Crystal record: Sm2ZnIn (P4/mmm)

This crystal was built from La2ZnIn (P4/mmm; itself a constructed crystal) by replacing La by Sm.

Structure relaxed by PBEsol in our DFT code. Relaxed separately: the hybrid HSE06 (our DFT code) and PBEsol+U (VASP; U = 6 eV on Sm f).

Computing times, on virtual CPUs of a shared AMD EPYC server
Method | k-points | One run
PBEsol (our DFT code) | 10×10×5 | 73 s on 1 CPU
PBEsol+U (VASP) | 10×10×5 | not given
r2SCAN (our DFT code) | 10×10×5 | 95 s on 1 CPU
HSE06 (our DFT code) | 8×8×4 | 3.8 min on 16 CPUs
One run is the wall time to compute the 4-atom cell from scratch, at fixed geometry with those k-points, plus any analysis of its bands, orbitals and charges, which differs between methods.

PBEsol: Without U the 4f levels lie too near the Fermi level. HSE06: An open 4f shell can settle in one of several states, which need not be the lowest. PBEsol+U: An open 4f shell can settle in one of several states. HSE06 tends to make a metal's bands too wide and its moments too large, so a GGA is often nearer to measurement. The density of states is a broadened average over interpolated bands, and can be 20% or more from the value at the Fermi level itself. Bulk Sm2ZnIn was computed with parallel spins. At its relaxed geometry under PBEsol, the lower of two antiparallel starts ends within 15 meV per magnetic atom, so the true order is left open.

Property | PBEsol | HSE06 | PBEsol+U
Formation energy (eV/atom) | −0.395 | n/a | n/a
Spin moment per atom (μB) | 3.01 | 3.07 | 3.11
Volume per atom (Å³) | 25.95 | 30.37 | 28.09
Bulk modulus (GPa) | 42 | n/a | n/a
Density of states at E_F (states/eV per atom) | 4.43 | 0.63 | 0.70

It has no band gap in PBEsol, and the states at the Fermi level are mainly Sm f. It has none in HSE06 either. All-electron LDA in the program FLEUR disagrees on the density of states at E_F, giving 6.12 states/eV per atom.

At 0 K, PBEsol finds no imaginary vibration at the zone centre, though HSE06 finds it unstable, with imaginary vibration at the zone centre (down to 95i cm⁻¹).

The crystal is tetragonal (P4/mmm). Its primitive cell in extended XYZ format, in Å:
4
Lattice="3.6457 0 0 0 3.6457 0 0 0 7.8106" pbc="T T T"
Zn 1.823 1.823 0
In 1.823 1.823 3.905
Sm 0 0 1.798
Sm 0 0 6.013